Relaxed structures: F-43m SiC(110) on Pa-3 SrN2O6(110)

6 cells of SiC(110) on 1 of SrN2O6(110), with [1-1-1] along [001]; the film is strained by +2.0% and +2.0% in the plane and −0.4% along its normal. The learned potential PET-MAD placed the film on the substrate, for up to three pairs of terminations. DFT then relaxed up to 6 Å on each side of the interface, with the rest of the substrate held and the rest of the film rigid, and the same atoms of each slab alone.

The strained slab of F-43m SiC(110) alone (72 C and 72 Si atoms), relaxed in r2SCAN+rVV10:
144
Lattice="7.684 0 0 0 10.8668 0 0 0 30.24" pbc="T T F"
C 5.029 1.296 6.744
C 2.468 3.107 6.744
C 7.59 4.919 6.744
C 5.029 6.73 6.744
C 2.468 8.541 6.743
C 7.591 10.352 6.744
Si 3.269 1.523 6.949
Si 0.707 3.334 6.949
Si 5.83 5.145 6.949
Si 3.268 6.956 6.949
Si 0.707 8.767 6.949
Si 5.83 10.578 6.949
Si 0.586 0.445 8.174
C 2.484 0.413 8.208
C 7.606 2.224 8.207
Si 5.708 2.256 8.174
C 5.045 4.035 8.207
Si 3.147 4.067 8.174
C 2.484 5.847 8.207
Si 0.586 5.878 8.174
Si 5.708 7.69 8.174
C 7.607 7.657 8.207
Si 3.147 9.501 8.174
C 5.045 9.469 8.207
Si 3.154 1.361 9.773
C 5.072 1.355 9.761
Si 0.593 3.172 9.772
C 2.51 3.167 9.761
Si 5.717 4.983 9.772
C 7.634 4.978 9.761
Si 3.155 6.794 9.772
C 5.072 6.788 9.761
Si 0.593 8.605 9.772
C 2.51 8.599 9.761
Si 5.716 10.416 9.773
C 7.633 10.41 9.761
Si 0.587 0.445 11.288
C 2.503 0.438 11.291
C 7.625 2.249 11.291
Si 5.709 2.256 11.288
Si 3.148 4.067 11.288
C 5.064 4.061 11.291
Si 0.587 5.878 11.288
C 2.503 5.872 11.291
Si 5.709 7.689 11.288
C 7.626 7.683 11.291
Si 3.148 9.5 11.288
C 5.064 9.493 11.292
C 5.066 1.346 12.824
Si 3.151 1.354 12.824
Si 0.589 3.165 12.824
C 2.505 3.158 12.824
Si 5.712 4.976 12.824
C 7.628 4.969 12.824
Si 3.151 6.787 12.824
C 5.066 6.78 12.824
Si 0.589 8.598 12.824
C 2.505 8.591 12.824
Si 5.712 10.409 12.824
C 7.628 10.402 12.824
Si 0.589 0.448 14.355
C 2.505 0.441 14.355
Si 5.712 2.259 14.355
C 7.628 2.252 14.355
Si 3.151 4.07 14.355
C 5.066 4.063 14.355
Si 0.589 5.881 14.355
C 2.505 5.874 14.355
Si 5.712 7.693 14.355
C 7.628 7.685 14.355
Si 3.151 9.504 14.355
C 5.066 9.496 14.355
C 5.066 1.346 15.886
Si 3.151 1.354 15.886
Si 0.589 3.165 15.886
C 2.505 3.158 15.886
Si 5.712 4.976 15.886
C 7.628 4.969 15.886
Si 3.151 6.787 15.886
C 5.066 6.78 15.886
Si 0.589 8.598 15.886
C 2.505 8.591 15.886
Si 5.712 10.409 15.886
C 7.628 10.402 15.886
Si 0.589 0.448 17.417
C 2.505 0.441 17.417
Si 5.712 2.259 17.417
C 7.628 2.252 17.417
Si 3.151 4.07 17.417
C 5.066 4.063 17.417
Si 0.589 5.881 17.417
C 2.505 5.874 17.417
Si 5.712 7.693 17.417
C 7.628 7.685 17.417
Si 3.151 9.504 17.417
C 5.066 9.496 17.417
C 5.065 1.342 18.945
Si 3.15 1.351 18.946
Si 0.589 3.163 18.946
C 2.503 3.153 18.945
Si 5.711 4.974 18.946
C 7.626 4.964 18.945
Si 3.15 6.785 18.946
C 5.065 6.776 18.945
Si 0.589 8.596 18.946
C 2.503 8.587 18.945
Si 5.711 10.407 18.946
C 7.626 10.398 18.945
C 2.508 0.444 20.478
Si 0.591 0.45 20.454
Si 5.714 2.261 20.454
C 7.631 2.255 20.478
Si 3.152 4.072 20.454
C 5.07 4.067 20.478
Si 0.591 5.884 20.454
C 2.508 5.878 20.478
Si 5.714 7.695 20.454
C 7.631 7.689 20.478
Si 3.152 9.506 20.454
C 5.07 9.5 20.478
C 5.051 1.316 22.028
C 2.49 3.127 22.028
C 7.612 4.938 22.028
C 5.051 6.75 22.028
C 2.49 8.561 22.028
C 7.612 10.372 22.028
Si 3.153 1.351 22.053
Si 0.592 3.162 22.053
Si 5.715 4.973 22.053
Si 3.153 6.785 22.053
Si 0.592 8.596 22.053
Si 5.715 10.407 22.053
Si 0.726 0.626 23.267
Si 5.848 2.437 23.267
Si 3.287 4.249 23.267
Si 0.726 6.06 23.267
Si 5.848 7.871 23.267
Si 3.287 9.682 23.267
C 2.472 0.382 23.48
C 7.594 2.193 23.48
C 5.033 4.004 23.48
C 2.472 5.816 23.48
C 7.594 7.627 23.48
C 5.033 9.438 23.48
